Relaxed point defects in Sc4TiN5 (I4/mmm)

Each is one defect in a periodic cell, named by the atoms that it adds and removes. Nearby atoms may have rearranged, and its site needn't be the most stable one. Unless it was free, the lattice is the bulk crystal's, which may come from another functional.

One N vacancy (N44Sc36Ti9), relaxed in r2SCAN:
89
Lattice="9.4281 0 0 -4.7141 -4.7141 11.0794 0 -18.8562 22.1587" pbc="T T T"
Ti 0 0 0
Ti 3.184 0 0
Ti 6.245 0 0
Sc 1.56 -1.56 2.183
Sc 4.714 -1.576 2.169
Sc 7.868 -1.56 2.183
Sc 0 -3.145 4.417
Sc 3.139 -3.139 4.422
Sc 6.289 -3.139 4.422
Sc 1.569 -4.714 6.662
Sc 4.714 -4.714 6.663
Sc 7.859 -4.714 6.662
N 0 -3.141 6.669
N 3.142 -3.142 6.66
N 6.286 -3.142 6.66
Sc 0 -6.29 8.91
Sc 3.154 -6.274 8.896
Sc 6.274 -6.274 8.896
N 4.714 -4.714 8.943
N -1.569 -4.714 8.958
N 1.569 -4.714 8.958
N 3.136 -9.428 11.079
N 6.292 -9.428 11.079
Ti 4.714 -7.898 11.079
Ti -1.698 -7.73 11.079
Ti 1.698 -7.73 11.079
N -3.141 -6.287 11.079
N 0 -6.292 11.079
N 3.141 -6.287 11.079
N 1.569 -10.997 13.169
N 4.714 -10.997 13.2
N 7.859 -10.997 13.169
Sc 3.138 -9.428 13.248
Sc 6.29 -9.428 13.248
N -1.569 -7.859 13.169
N 1.569 -7.859 13.169
N 4.714 -7.859 13.2
Sc 0 -9.428 13.264
N 0 -9.428 15.442
N 0 -12.569 15.49
N 3.142 -12.57 15.499
N 6.286 -12.57 15.499
Sc -1.575 -11.003 15.501
Sc 1.575 -11.003 15.501
Sc 4.714 -10.997 15.497
N -3.141 -9.428 15.49
N 3.141 -9.428 15.49
N 1.574 -14.142 17.748
N 7.855 -14.142 17.748
Sc 0 -12.573 17.741
Sc 3.139 -12.567 17.737
Sc 6.289 -12.567 17.737
N -1.572 -11 17.739
N 1.572 -11 17.739
N 4.714 -11.002 17.748
N 4.714 -14.142 17.797
N 0 -15.711 20.038
Sc -1.576 -14.142 19.99
Sc 1.576 -14.142 19.99
Sc 4.714 -14.142 19.974
N 0 -12.573 20.038
N 3.145 -15.712 20.069
N 6.283 -15.712 20.069
N -3.145 -12.573 20.069
N 3.145 -12.573 20.069
N -1.573 -17.283 22.159
N 1.573 -17.283 22.159
N 4.714 -17.278 22.159
Ti -3.016 -15.84 22.159
Ti 3.016 -15.84 22.159
Ti 0 -15.673 22.159
N 0 -18.856 24.295
N 3.145 -18.856 24.28
N 6.283 -18.856 24.28
Sc -1.56 -17.296 24.342
Sc 1.56 -17.296 24.342
Sc 4.714 -17.28 24.328
N -1.572 -20.428 26.578
N 1.572 -20.428 26.578
N 4.714 -20.43 26.569
Sc -3.145 -18.856 26.576
Sc 0 -18.856 26.575
Sc 3.145 -18.856 26.576
Sc -1.575 -20.431 28.816
Sc 1.575 -20.431 28.816
Sc 4.714 -20.425 28.821
Sc -3.154 -22.01 31.055
Sc 0 -21.994 31.069
Sc 3.154 -22.01 31.055
